Relaxed point defects in INaBa2O6 (Fm-3m)

Each is one defect in a periodic cell, named by the atoms that it adds and removes. Nearby atoms may have rearranged, and its site needn't be the most stable one. Unless it was free, the lattice is the bulk crystal's, which may come from another functional.

O in place of one I atom (Ba12I5Na6O37, charge -4, atomic moments summing to 0.9 μB), loosely relaxed in r2SCAN+rVV10:
60
Lattice="8.3007 4.1503 -4.1503 4.1503 -8.3007 -4.1503 -4.1503 -4.1503 -8.3007" pbc="T T T"
Ba 6.487 -6.369 -14.702
O 2.289 -8.244 -12.499
Na 4.157 -4.182 -12.476
O 3.868 -1.944 -12.481
I 4.161 -8.267 -12.447
O 4.153 -6.388 -12.425
O 8.219 -5.991 -12.435
O 6.405 -4.05 -12.364
O 6.033 -8.276 -12.348
Ba 1.775 -10.67 -10.666
O 4.119 -8.243 -10.585
O 0.047 -4.157 -10.594
O 8.353 -4.157 -10.561
Ba 6.073 -1.807 -10.558
Ba 2.045 -6.237 -10.356
Ba 6.249 -6.172 -10.368
Ba 2.162 -1.963 -10.326
O -0.071 -8.248 -10.16
O 4.159 -4.106 -10.186
O 4.058 -0.086 -10.24
Na 4.11 -8.341 -8.471
O 1.855 -8.322 -8.365
O 8.342 -6.428 -8.352
O 4.137 -6.014 -8.361
I -0.013 -8.259 -8.293
O 0.068 -6.403 -8.29
O 10.507 -4.419 -8.327
O -2.01 -4.248 -8.318
Na 0.129 -4.152 -8.284
O 6.037 -4.152 -8.308
Na 8.238 -4.181 -8.292
O 2.301 -4.117 -8.318
I 4.173 -4.138 -8.3
O 0.026 -1.839 -8.286
O 6.455 -0.072 -8.281
O 4.169 -2.267 -8.238
O 8.381 -1.903 -8.234
Na 4.169 0.021 -8.154
O 4.061 -8.397 -6.378
O 4.148 -4.155 -6.431
O 8.307 0.043 -6.422
Ba 6.31 2.157 -6.337
Ba 2.049 -2.097 -6.193
Ba 6.28 -2.085 -6.25
Ba 2.298 -6.396 -6.053
O 0.03 -4.216 -6.02
O 8.392 -4.091 -6.02
O 4.156 -0.023 -6.028
Ba 5.935 -6.527 -5.929
O 4.059 -6.168 -4.157
I 0.037 -4.169 -4.153
O 1.893 -4.105 -4.163
O -0.011 -2.299 -4.223
O 4.151 -1.863 -4.172
O 6.051 -0.054 -4.181
O 2.291 0.012 -4.18
I 4.176 0.013 -4.158
O 7.795 3.649 -4.188
Na 4.133 -4.033 -4.124
Ba 1.92 -1.85 -1.918

Na in place of one O atom (Ba12I6Na7O35, charge +1), loosely relaxed in r2SCAN+rVV10:
60
Lattice="8.3007 4.1503 -4.1503 4.1503 -8.3007 -4.1503 -4.1503 -4.1503 -8.3007" pbc="T T T"
Ba 6.208 -6.248 -14.537
I 0.078 -12.362 -12.452
O 2.245 -8.243 -12.453
Na 4.15 -4.126 -12.452
O 4.479 -1.868 -12.46
I 4.119 -8.285 -12.446
O 5.999 -8.349 -12.423
O 4.169 -6.407 -12.444
O 8.216 -6.008 -12.449
I 8.268 -4.128 -12.444
O 6.407 -4.047 -12.434
O 4.116 -8.285 -10.572
O 8.297 -4.151 -10.565
O -0.219 -4.227 -10.47
O 4.102 0.018 -10.505
Ba 2.073 -6.233 -10.358
Ba 6.221 -6.25 -10.377
Ba 2.165 -1.997 -10.399
Ba 1.977 -10.289 -10.337
O -0.057 -8.27 -10.177
Ba 6.149 -2.252 -10.157
O 4.18 -4.169 -10.137
Na -1.52 -5.015 -8.361
O 8.269 -1.907 -8.364
I 8.191 -0.04 -8.414
O 1.847 -8.358 -8.326
Na 4.122 -8.297 -8.323
O 0.09 -6.397 -8.288
O 4.185 -6.043 -8.273
O 10.65 -4.29 -8.32
O 2.346 -4.17 -8.259
I 4.185 -4.176 -8.257
O 6.069 -4.177 -8.259
Na 8.356 -4.174 -8.285
Na 0.371 -3.935 -8.313
O 4.181 -2.291 -8.258
O -0.101 -1.866 -8.293
O 6.337 -0.054 -8.285
Na 4.117 0.019 -8.264
O 8.252 -6.432 -8.177
O 8.287 -0.011 -6.52
O 4.194 -4.154 -6.394
Ba 6.194 -6.155 -6.257
Ba 2.099 -6.274 -6.222
O -0.263 -4.216 -6.163
Ba 2.095 -2.02 -6.245
Ba 6.22 -2.045 -6.167
Ba 6.23 2.096 -6.223
O 4.154 -8.292 -6.1
O 8.303 -4.136 -6.02
O 4.21 0.039 -5.957
O 1.769 -4.125 -4.368
O -0.11 -2.306 -4.277
Na 4.129 -4.126 -4.162
O 2.234 -0.028 -4.207
O 3.928 -6.303 -4.139
O 4.133 -1.877 -4.131
I 4.104 0 -4.077
O 5.981 0.013 -3.955
Ba 1.936 -2.261 -2.376

Na in place of one O atom (Ba12I6Na7O35, charge +3), loosely relaxed in r2SCAN+rVV10:
60
Lattice="8.3007 4.1503 -4.1503 4.1503 -8.3007 -4.1503 -4.1503 -4.1503 -8.3007" pbc="T T T"
Ba 6.116 -6.172 -14.442
O 6 -8.348 -12.458
O 8.256 -6.017 -12.456
O 6.378 -4.125 -12.472
O 4.656 -1.719 -12.457
O 2.244 -8.273 -12.448
I 4.116 -8.294 -12.449
O 4.154 -6.415 -12.447
Na 4.121 -4.122 -12.437
I 8.246 -4.129 -12.448
O 4.136 -8.304 -10.574
O 8.263 -4.149 -10.572
O 4.303 0.022 -10.644
O -0.168 -4.17 -10.454
Ba 6.188 -6.255 -10.37
Ba 2.08 -6.229 -10.378
Ba 2.055 -10.218 -10.28
Ba 2.014 -2.129 -10.289
O -0.031 -8.286 -10.181
O 4.174 -4.162 -10.155
Ba 6.209 -2.262 -10.161
Na -1.55 -4.818 -8.481
O 10.5 -4.387 -8.354
I 8.208 -0.036 -8.381
O 1.836 -8.279 -8.28
Na 4.132 -8.288 -8.29
O -0.045 -6.383 -8.292
O 4.186 -6.036 -8.267
O 2.335 -4.195 -8.287
I 4.179 -4.163 -8.277
O 6.056 -4.153 -8.26
Na 8.274 -4.162 -8.292
I 12.272 -4.142 -8.304
O 4.144 -2.284 -8.288
O -0.094 -1.888 -8.309
O 8.287 -1.903 -8.338
Na 4.104 -0.011 -8.294
O 6.346 -0.047 -8.292
O 8.244 -6.425 -8.218
Na 0.376 -3.956 -8.238
O 8.289 -0.005 -6.489
O 4.162 -4.145 -6.406
Ba 2.013 -6.178 -6.305
Ba 6.239 -6.08 -6.314
Ba 6.078 1.971 -6.314
Ba 6.193 -2.055 -6.166
Ba 2.112 -2.007 -6.224
O -0.215 -4.213 -6.133
O 8.302 -4.138 -6.026
O 4.169 0.012 -5.961
O 4.435 -8.256 -5.939
O 1.798 -4.163 -4.331
Na 4.144 -4.154 -4.174
O -0.08 -2.302 -4.238
O 2.233 -0.043 -4.154
O 4.126 -6.463 -4.142
O 4.158 -1.872 -4.1
I 4.101 0.005 -4.073
O 5.983 0.048 -3.992
Ba 2.033 -2.31 -2.385

Na in place of one O atom (Ba12I6Na7O35, charge -1), loosely relaxed in r2SCAN+rVV10:
60
Lattice="8.3007 4.1503 -4.1503 4.1503 -8.3007 -4.1503 -4.1503 -4.1503 -8.3007" pbc="T T T"
Ba 6.223 -6.187 -14.619
O 2.296 -8.226 -12.476
Na 4.17 -4.13 -12.452
O 4.32 -1.915 -12.46
I 0.079 -12.392 -12.434
I 4.169 -8.259 -12.445
O 6.039 -8.312 -12.375
O 4.206 -6.381 -12.44
O 8.186 -5.996 -12.45
O 6.434 -3.972 -12.445
O 4.128 -8.251 -10.571
O 8.291 -4.159 -10.562
O -0.239 -4.263 -10.488
O 3.998 0.013 -10.492
Ba 2.079 -6.253 -10.352
Ba 6.243 -6.224 -10.385
Ba 2.18 -1.979 -10.404
Ba 2.03 -10.354 -10.319
O -0.015 -8.256 -10.173
O 4.13 -4.185 -10.124
Ba 6.171 -2.198 -10.121
Na -1.558 -5.196 -8.488
O 10.639 -4.227 -8.358
Na 0.321 -3.925 -8.378
I 8.176 -0.066 -8.424
O 1.871 -8.388 -8.286
I 0 -8.275 -8.294
Na 4.125 -8.265 -8.312
O 0.194 -6.413 -8.296
O 4.14 -6.049 -8.263
O 6.049 -4.235 -8.263
Na 8.352 -4.225 -8.287
O -0.024 -1.825 -8.317
Na 4.104 0.036 -8.264
O 2.322 -4.157 -8.206
I 4.169 -4.183 -8.245
O 4.175 -2.301 -8.241
O 8.23 -2.059 -8.244
O 8.26 -6.432 -8.123
O 6.26 -0.042 -8.101
O -0.896 -4.218 -6.641
O 8.314 -0.024 -6.48
O 4.218 -4.169 -6.386
Ba 6.306 2.088 -6.264
Ba 6.182 -6.166 -6.221
Ba 2.062 -2.072 -6.19
Ba 6.262 -2.03 -6.203
O 4.186 -8.25 -6.094
Ba 2.076 -6.247 -6.139
O 8.365 -4.113 -6.015
O 4.221 0.086 -5.949
O 2.006 -4.132 -4.254
O -0.094 -2.169 -4.202
O 4.149 -1.867 -4.169
O 2.244 -0.005 -4.23
O 4.033 -6.311 -4.138
Na 4.219 -4.129 -4.147
I 4.114 0.004 -4.082
O 5.989 0.013 -3.931
Ba 1.934 -2.299 -2.47

Na in place of one O atom (Ba12I6Na7O35, charge +2, atomic moments summing to 0.8 μB), loosely relaxed in r2SCAN+rVV10:
60
Lattice="8.3007 4.1503 -4.1503 4.1503 -8.3007 -4.1503 -4.1503 -4.1503 -8.3007" pbc="T T T"
Ba 6.162 -6.214 -14.473
O 2.242 -8.278 -12.453
O 6.391 -4.144 -12.463
O 4.594 -1.802 -12.458
I 4.115 -8.297 -12.442
O 5.997 -8.344 -12.428
O 4.147 -6.419 -12.436
O 8.285 -6.011 -12.446
Na 4.137 -4.122 -12.444
I 8.255 -4.127 -12.446
O 4.116 -8.309 -10.567
O 8.272 -4.143 -10.569
O -0.183 -4.189 -10.461
O 4.106 0.01 -10.537
Ba 6.206 -6.255 -10.376
Ba 2.079 -6.227 -10.369
Ba 2.015 -10.253 -10.3
Ba 2.079 -2.064 -10.334
O -0.034 -8.275 -10.178
O 4.192 -4.159 -10.152
Ba 6.189 -2.243 -10.178
Na -1.542 -4.86 -8.518
O 10.588 -4.36 -8.362
O 8.288 -1.905 -8.35
I 8.201 -0.039 -8.393
O 1.841 -8.274 -8.297
Na 4.131 -8.29 -8.3
O -0.033 -6.385 -8.286
O 4.206 -6.035 -8.28
O 2.348 -4.193 -8.288
I 4.189 -4.165 -8.274
Na 8.323 -4.168 -8.29
O 6.069 -4.149 -8.257
I 12.399 -4.096 -8.285
O 4.157 -2.286 -8.274
O -0.086 -1.886 -8.305
O 6.344 -0.057 -8.292
Na 4.111 0.001 -8.266
O 8.241 -6.429 -8.205
Na 0.382 -3.965 -8.249
O 8.285 -0.012 -6.5
O 4.175 -4.151 -6.406
Ba 2.066 -6.227 -6.263
Ba 6.218 -6.11 -6.295
Ba 6.15 2.027 -6.27
Ba 6.207 -2.054 -6.168
Ba 2.106 -2.013 -6.232
O -0.226 -4.206 -6.14
O 4.297 -8.26 -6.028
O 8.306 -4.139 -6.019
O 4.193 0.02 -5.959
O 1.786 -4.142 -4.343
Na 4.136 -4.141 -4.172
O -0.1 -2.304 -4.247
O 2.238 -0.047 -4.177
O 3.97 -6.361 -4.127
O 4.159 -1.874 -4.108
I 4.106 0.002 -4.075
O 5.986 0.041 -3.979
Ba 1.99 -2.302 -2.39

Na in place of one I atom (Ba12I5Na7O36, charge -6), loosely relaxed in r2SCAN+rVV10:
60
Lattice="8.3007 4.1503 -4.1503 4.1503 -8.3007 -4.1503 -4.1503 -4.1503 -8.3007" pbc="T T T"
Ba 6.458 -6.413 -14.753
Na 4.18 -4.272 -12.486
O 4.142 -2.178 -12.455
I 4.152 -8.278 -12.428
O 6.025 -8.264 -12.376
O 2.277 -8.224 -12.412
O 4.145 -6.405 -12.393
O 8.294 -6.01 -12.422
O 6.431 -4.161 -12.423
Ba 1.844 -10.603 -10.561
O 4.16 -8.242 -10.555
O 0.015 -4.203 -10.611
O 8.288 -4.153 -10.569
Ba 2.311 -1.827 -10.621
Ba 6.035 -1.837 -10.611
Ba 6.267 -6.181 -10.383
Ba 2.036 -6.231 -10.332
O 4.142 0.004 -10.272
O 0.007 -8.269 -10.161
O 4.157 -4.18 -10.174
Na 4.123 -8.335 -8.422
O 8.288 -6.461 -8.354
I 0.001 -8.29 -8.29
O 1.872 -8.273 -8.313
O 0.016 -6.418 -8.302
O 4.145 -6.023 -8.327
O 6.014 -4.158 -8.292
Na 8.157 -4.158 -8.29
O 10.264 -4.155 -8.293
Na -4.148 -4.148 -8.3
O -1.963 -4.143 -8.306
Na 0.145 -4.139 -8.309
O 2.288 -4.142 -8.305
I 4.151 -4.149 -8.3
O 4.159 -2.275 -8.271
O 8.285 -1.88 -8.298
O 6.431 -0.024 -8.287
O 0.013 -1.837 -8.244
Na 4.18 0.038 -8.177
O 4.146 -4.12 -6.425
O 8.296 -0.031 -6.439
O 4.16 -8.303 -6.327
Ba 6.266 -2.065 -6.267
Ba 2.037 -2.117 -6.216
Ba 2.266 -6.462 -5.987
Ba 5.993 -6.47 -5.979
O 0.014 -4.143 -6.031
O 8.286 -4.095 -5.988
O 4.143 -0.056 -6.044
Ba 6.457 2.303 -6.037
I 0.001 -4.159 -4.159
O 1.871 -4.14 -4.178
O 0.01 -2.288 -4.177
O 4.158 -1.893 -4.206
O 6.025 -0.074 -4.186
O 2.277 -0.034 -4.223
I 4.151 -0.021 -4.171
O 4.161 -6.122 -4.146
Na 4.122 -4.027 -4.113
Ba 1.846 -1.887 -1.847

Na in place of one I atom (Ba12I5Na7O36, charge -5, atomic moments summing to 0.8 μB), loosely relaxed in r2SCAN+rVV10:
60
Lattice="8.3007 4.1503 -4.1503 4.1503 -8.3007 -4.1503 -4.1503 -4.1503 -8.3007" pbc="T T T"
Ba 6.428 -6.405 -14.74
Na 4.177 -4.266 -12.473
I 4.152 -8.28 -12.433
O 6.028 -8.273 -12.395
O 2.277 -8.24 -12.424
O 4.148 -6.409 -12.407
O 8.291 -6.025 -12.444
O 6.428 -4.162 -12.437
O 4.141 -2.154 -12.425
Ba 1.879 -10.583 -10.55
O 4.161 -8.254 -10.561
O 0.01 -4.193 -10.603
O 8.291 -4.165 -10.582
Ba 2.261 -1.868 -10.58
Ba 6.077 -1.875 -10.574
Ba 6.257 -6.191 -10.386
Ba 2.045 -6.233 -10.344
O 4.152 -0.024 -10.295
O 0.007 -8.289 -10.177
O 4.158 -4.174 -10.173
Na 4.123 -8.324 -8.418
I -0.001 -8.302 -8.305
O 1.87 -8.285 -8.318
O 8.29 -6.455 -8.343
O 0.012 -6.428 -8.316
O 4.142 -6.023 -8.323
O 6.015 -4.159 -8.292
Na 8.162 -4.153 -8.3
O 10.284 -4.158 -8.3
O -1.982 -4.142 -8.299
Na 0.141 -4.144 -8.299
O 2.288 -4.141 -8.306
I 4.152 -4.149 -8.3
O 4.16 -2.275 -8.275
O 8.29 -1.871 -8.284
O 0.012 -1.843 -8.255
O 6.432 -0.012 -8.281
Na 4.179 0.025 -8.183
O 4.145 -4.125 -6.425
O 8.296 -0.01 -6.422
O 4.151 -8.276 -6.306
Ba 6.257 -2.065 -6.256
Ba 2.047 -2.107 -6.215
Ba 2.227 -6.425 -6.023
Ba 6.04 -6.432 -6.018
O 0.012 -4.133 -6.017
O 8.292 -4.105 -5.997
O 4.143 -0.044 -6.038
Ba 6.423 2.286 -6.049
O 4.162 -6.144 -4.173
O 1.874 -4.137 -4.163
O 0.013 -2.275 -4.156
O 4.155 -1.889 -4.192
O 6.025 -0.058 -4.175
O 2.275 -0.025 -4.205
I 4.15 -0.018 -4.167
I 0.003 -4.148 -4.144
Na 4.125 -4.032 -4.126
Ba 1.874 -1.893 -1.86
Na 0.001 0.001 0

Ba in place of one Na atom (Ba13I6Na5O36, charge +1), loosely relaxed in r2SCAN+rVV10:
60
Lattice="8.3007 4.1503 -4.1503 4.1503 -8.3007 -4.1503 -4.1503 -4.1503 -8.3007" pbc="T T T"
Ba 6.216 -6.236 -14.533
O 2.267 -8.308 -12.512
I 4.147 -8.305 -12.54
O 6.023 -8.308 -12.507
O 4.148 -6.429 -12.51
Na 4.149 -4.153 -12.452
I 8.211 -4.153 -12.454
O 8.224 -6.03 -12.448
O 6.348 -4.146 -12.446
O 4.15 -1.876 -12.401
I 4.15 0 -12.363
O 4.147 -8.3 -10.691
O 0.065 -4.156 -10.572
O 8.24 -4.16 -10.577
O 4.162 0 -10.503
Ba 2.034 -10.426 -10.415
Ba 2.038 -6.182 -10.422
Ba 6.251 -6.176 -10.427
Ba 2.083 -2.071 -10.367
Ba 6.216 -2.072 -10.368
O -0.072 -8.297 -10.179
O 4.146 -4.103 -10.174
O -0.01 -1.883 -8.357
O 1.757 -8.316 -8.309
Ba 4.147 -8.304 -8.3
O -0.056 -6.427 -8.305
O 8.364 -6.429 -8.307
O 4.14 -5.912 -8.292
Na -0.002 -4.155 -8.303
Na 8.299 -4.179 -8.327
O 2.266 -4.087 -8.293
I 4.146 -4.063 -8.298
O 6.022 -4.101 -8.299
O 4.145 -2.203 -8.299
O 8.302 -1.95 -8.31
O 6.426 -0.054 -8.302
I 8.302 -0.089 -8.303
Na 4.149 0.022 -8.275
O -2.27 -4.146 -8.246
O 10.575 -4.15 -8.238
O 4.143 -4.088 -6.419
O 8.303 -0.063 -6.427
Ba 2.113 -2.123 -6.273
Ba 2.034 -6.186 -6.18
Ba 6.263 -6.182 -6.182
Ba 6.231 -2.086 -6.234
Ba 6.198 2.026 -6.181
O 8.291 -4.162 -6.1
O 0.003 -4.21 -6.032
O 4.211 0.001 -6.024
O 4.145 -8.294 -5.911
O 1.881 -4.219 -4.16
Na 4.15 -4.153 -4.15
O 6.1 -0.002 -4.152
O 4.156 -6.422 -4.086
O 0.009 -2.391 -4.148
O 4.213 -1.881 -4.142
O 2.391 -0.004 -4.146
I 4.238 -0.006 -4.146
Ba 2.107 -2.126 -2.03

I in place of one O atom (Ba12I7Na6O35, charge +1), loosely relaxed in r2SCAN+rVV10:
60
Lattice="8.3007 4.1503 -4.1503 4.1503 -8.3007 -4.1503 -4.1503 -4.1503 -8.3007" pbc="T T T"
Ba 6.149 -6.187 -14.469
O 8.266 -6.001 -12.466
O 6.417 -4.074 -12.488
O 2.293 -8.355 -12.413
I 4.172 -8.307 -12.424
O 6.045 -8.263 -12.422
O 4.131 -6.424 -12.423
Na 4.149 -4.117 -12.449
O 3.858 -1.859 -12.447
O 0.104 -4.179 -10.57
O 8.261 -4.143 -10.582
O 3.893 0 -10.588
O 4.171 -8.3 -10.54
Ba 6.242 -6.261 -10.405
Ba 2.121 -6.236 -10.396
Ba 2.05 -2.11 -10.339
Ba 2.101 -10.199 -10.208
O 0.024 -8.278 -10.189
O 4.241 -4.159 -10.175
Ba 6.249 -2.226 -10.224
O 6.413 0.037 -8.365
I -0.004 -8.27 -8.305
O 1.879 -8.3 -8.275
O 0.071 -6.402 -8.306
O 8.304 -6.447 -8.303
O 4.259 -6.029 -8.302
I -1.935 -4.169 -8.332
O 2.421 -4.174 -8.302
I 4.242 -4.155 -8.299
Na 8.203 -4.152 -8.302
Na 0.488 -4.12 -8.281
O 6.104 -4.142 -8.3
O 10.24 -4.133 -8.276
I 12.029 -4.149 -8.296
O 4.227 -2.279 -8.295
O 0.09 -1.878 -8.271
O 8.251 -1.874 -8.313
Na 4.147 -0.003 -8.332
Na 4.174 -8.284 -8.247
O 8.276 0.008 -6.453
Ba 6.293 -6.057 -6.387
O 4.245 -4.15 -6.425
Ba 2.045 -6.194 -6.258
Ba 6.15 2.018 -6.268
Ba 2.125 -2.049 -6.215
Ba 6.242 -2.048 -6.188
O 0.048 -4.147 -6.051
O 3.855 -8.305 -6.005
O 8.301 -4.146 -6.002
O 4.123 -0.026 -6.024
I -0.009 -4.153 -4.185
O 1.876 -4.193 -4.174
Na 4.176 -4.204 -4.174
O 0.026 -2.269 -4.179
O 4.171 -1.911 -4.154
O 6.047 -0.031 -4.196
O 3.89 -6.442 -4.145
O 2.295 -0.038 -4.086
I 4.175 -0.026 -4.141
Ba 2.113 -2.275 -2.282

I in place of one O atom (Ba12I7Na6O35, charge -1), loosely relaxed in r2SCAN+rVV10:
60
Lattice="8.3007 4.1503 -4.1503 4.1503 -8.3007 -4.1503 -4.1503 -4.1503 -8.3007" pbc="T T T"
Ba 6.21 -6.216 -14.511
O 8.245 -5.995 -12.453
Na 4.149 -4.176 -12.455
O 6.41 -4.07 -12.467
O 3.787 -2.041 -12.457
O 2.287 -8.344 -12.418
I 4.171 -8.299 -12.412
O 6.038 -8.231 -12.364
O 4.116 -6.419 -12.409
O 0.141 -4.186 -10.592
O 8.264 -4.138 -10.575
O 4.137 -8.29 -10.53
Ba 2.101 -6.249 -10.389
Ba 6.263 -6.249 -10.403
Ba 2.109 -2.071 -10.378
O 3.819 0.008 -10.408
Ba 1.966 -10.261 -10.258
Ba 6.193 -2.166 -10.283
O -0.018 -8.26 -10.188
O 4.276 -4.17 -10.174
I -1.796 -4.151 -8.354
O 6.405 0.018 -8.368
I -0.009 -8.262 -8.301
O 1.868 -8.316 -8.32
Na 4.155 -8.289 -8.3
O 8.31 -6.457 -8.317
O 0.095 -6.407 -8.298
O 4.306 -6.03 -8.313
O 2.488 -4.194 -8.303
I 4.295 -4.158 -8.302
Na 8.219 -4.154 -8.302
I 12.079 -4.155 -8.295
Na 0.607 -4.101 -8.267
O 6.145 -4.133 -8.304
O 10.24 -4.14 -8.277
O 4.251 -2.284 -8.286
O 0.121 -1.856 -8.26
O 8.252 -1.878 -8.323
Na 4.147 0.001 -8.271
O 8.256 -0.008 -6.46
O 4.281 -4.14 -6.429
Ba 6.247 -6.094 -6.349
O 3.789 -8.318 -6.17
Ba 2.097 -6.237 -6.215
Ba 2.105 -2.05 -6.196
Ba 6.26 -2.05 -6.202
Ba 6.208 2.058 -6.242
O 0.068 -4.147 -6.047
O 8.306 -4.134 -5.992
O 4.108 -0.043 -6.029
I -0.015 -4.155 -4.193
O 1.864 -4.15 -4.159
Na 4.156 -4.148 -4.169
O -0.012 -2.27 -4.191
O 4.134 -1.921 -4.161
O 6.04 -0.091 -4.232
O 3.825 -6.279 -4.128
O 2.29 -0.034 -4.096
I 4.174 -0.037 -4.149
Ba 1.985 -2.224 -2.216

I in place of one O atom (Ba12I7Na6O35, charge -3), loosely relaxed in r2SCAN+rVV10:
60
Lattice="8.3007 4.1503 -4.1503 4.1503 -8.3007 -4.1503 -4.1503 -4.1503 -8.3007" pbc="T T T"
Ba 6.137 -6.299 -14.432
Na 4.135 -4.164 -12.452
O 4.108 -2.029 -12.541
I 4.247 -8.354 -12.377
O 6.175 -8.065 -12.358
O 8.366 -5.981 -12.444
O 6.392 -4.199 -12.39
O 2.034 -8.496 -12.331
O 4.063 -6.314 -12.348
O 0.282 -4.205 -10.606
O 8.319 -4.134 -10.581
Ba 2.129 -6.337 -10.502
O 4.251 -8.339 -10.361
Ba 6.231 -6.256 -10.439
Ba 2.107 -2.089 -10.377
Ba 6.084 -2.034 -10.385
O 3.982 -0.066 -10.43
Ba 2.033 -10.17 -10.238
O -0.125 -8.259 -10.166
O 4.229 -4.136 -10.2
I -1.803 -3.853 -8.539
O 1.831 -8.15 -8.388
Na 8.234 -4.078 -8.408
O 6.109 -3.881 -8.363
O 8.359 -1.854 -8.384
I -0.039 -8.253 -8.295
O 8.254 -6.472 -8.347
O -0.13 -6.394 -8.274
O 4.558 -6.003 -8.332
O 2.493 -4.529 -8.33
I 4.266 -4.154 -8.335
I 12.058 -4.156 -8.317
O 4.001 -2.306 -8.303
O 0.587 -2.061 -8.262
Na 4.172 -0.011 -8.264
I 8.258 0.001 -8.324
Na 4.199 -8.244 -8.209
O 10.257 -4.45 -8.207
Na 0.598 -4.25 -8.172
O 6.384 -0.095 -8.247
O 4.263 -4.139 -6.458
Ba 6.42 -5.816 -6.423
O 8.32 -0.063 -6.448
O 3.616 -8.314 -6.163
Ba 2.047 -6.24 -6.223
O 8.316 -4.043 -6.213
Ba 2.093 -2.002 -6.179
Ba 6.183 2.033 -6.216
Ba 6.317 -2.116 -6.12
O -0.099 -4.082 -6.028
O 4.048 -0.055 -6.017
O 6.051 0.007 -4.324
Na 4.037 -4.204 -4.168
O 1.819 -3.998 -4.237
O 4.234 -1.93 -4.161
O 3.492 -6.326 -4.098
O -0.148 -2.272 -4.087
I 4.187 -0.052 -4.141
O 2.322 -0.117 -3.969
Ba 1.967 -2.241 -2.132

I in place of one Na atom (Ba12I7Na5O36, charge +4), loosely relaxed in r2SCAN+rVV10:
60
Lattice="8.3007 4.1503 -4.1503 4.1503 -8.3007 -4.1503 -4.1503 -4.1503 -8.3007" pbc="T T T"
Ba 6.225 -6.226 -14.528
I 4.166 -8.292 -12.464
O 8.386 -6.008 -12.459
Na 4.148 -4.153 -12.452
O 6.449 -4.145 -12.452
O 4.141 -1.873 -12.526
O 2.303 -8.297 -12.374
O 6.021 -8.292 -12.366
O 4.155 -6.436 -12.371
O -0.086 -4.152 -10.588
O 8.393 -4.148 -10.597
O 4.127 -0.016 -10.591
Ba 2.026 -10.428 -10.427
O 4.156 -8.302 -10.354
Ba 2.025 -6.177 -10.428
Ba 6.284 -6.176 -10.428
Ba 2.074 -2.078 -10.38
Ba 6.222 -2.076 -10.38
O 0.084 -8.302 -10.163
O 4.153 -4.235 -10.169
O -2.305 -4.159 -8.371
O 10.573 -4.164 -8.376
I 0.001 -8.302 -8.304
O 2.098 -8.302 -8.312
I 4.141 -8.302 -8.307
O 0.091 -6.442 -8.3
O 8.213 -6.446 -8.297
O 4.151 -6.245 -8.298
Na -0.002 -4.152 -8.3
O 2.302 -4.226 -8.305
O 6.022 -4.241 -8.313
Na 8.298 -4.153 -8.303
I 4.166 -4.142 -8.313
O 4.175 -2.292 -8.316
O 8.272 -1.864 -8.289
Na 4.148 -0.002 -8.301
I 8.281 -0.011 -8.29
O 6.424 0.081 -8.29
O 0.016 -1.853 -8.218
O 4.167 -4.232 -6.45
O 8.293 0.073 -6.433
Ba 2.122 -2.13 -6.273
O 4.141 -8.3 -6.223
Ba 2.029 -6.181 -6.175
Ba 6.27 -6.182 -6.172
Ba 6.222 -2.076 -6.224
Ba 6.171 2.027 -6.177
O -0.019 -4.077 -6.004
O 8.322 -4.14 -6.013
O 4.061 -0.007 -6.008
O 4.131 -6.451 -4.222
Na 4.149 -4.154 -4.152
O -0.002 -2.071 -4.154
O 4.061 -1.865 -4.152
O 1.846 -4.085 -4.148
O 2.064 -0.004 -4.144
I 4.141 -0.005 -4.149
O 5.997 -0.006 -4.149
I 8.28 4.135 -4.146
Ba 2.114 -2.124 -2.028

I in place of one Na atom (Ba12I7Na5O36, charge +3, atomic moments summing to 0.9 μB), loosely relaxed in r2SCAN+rVV10:
60
Lattice="8.3007 4.1503 -4.1503 4.1503 -8.3007 -4.1503 -4.1503 -4.1503 -8.3007" pbc="T T T"
Ba 6.222 -6.228 -14.53
I 4.164 -8.3 -12.485
O 8.387 -6.009 -12.454
Na 4.148 -4.152 -12.452
O 6.454 -4.146 -12.452
O 4.143 -1.884 -12.488
O 2.279 -8.302 -12.424
O 6.041 -8.293 -12.412
O 4.154 -6.421 -12.413
I 4.132 -0.007 -12.423
O -0.086 -4.154 -10.589
O 8.391 -4.151 -10.595
O 4.13 -0.013 -10.567
Ba 2.038 -10.43 -10.433
O 4.15 -8.287 -10.383
Ba 2.049 -6.18 -10.428
Ba 6.257 -6.183 -10.425
Ba 2.076 -2.079 -10.377
Ba 6.219 -2.074 -10.377
O 0.086 -8.301 -10.163
O 4.152 -4.199 -10.181
I 0.009 -8.301 -8.304
O 2.08 -8.302 -8.307
I 4.143 -8.301 -8.307
O 0.092 -6.442 -8.3
O 8.214 -6.444 -8.299
O 4.146 -6.211 -8.314
O -2.286 -4.156 -8.327
Na -0.002 -4.162 -8.309
O 2.282 -4.184 -8.301
O 6.037 -4.202 -8.312
Na 8.298 -4.161 -8.311
O 10.558 -4.162 -8.337
I 4.164 -4.125 -8.305
O 4.172 -2.271 -8.312
O 0.021 -1.883 -8.277
O 8.276 -1.885 -8.292
Na 4.15 0.005 -8.293
O 6.411 0.043 -8.291
I 8.283 -0.03 -8.297
O 4.171 -4.182 -6.425
O 8.295 0.039 -6.422
Ba 2.108 -2.129 -6.279
O 4.144 -8.313 -6.18
Ba 2.041 -6.175 -6.17
Ba 6.257 -6.181 -6.173
Ba 6.225 -2.077 -6.223
Ba 6.192 2.024 -6.174
O -0.023 -4.126 -6.027
O 8.319 -4.143 -6.038
O 4.063 -0.004 -6.01
O 4.127 -6.426 -4.172
O 1.864 -4.123 -4.15
O 4.061 -1.865 -4.152
Na 4.147 -4.145 -4.144
O -0.001 -2.108 -4.138
O 2.084 -0.004 -4.145
I 4.134 -0.004 -4.15
O 5.992 -0.007 -4.149
Ba 2.094 -2.12 -2.03
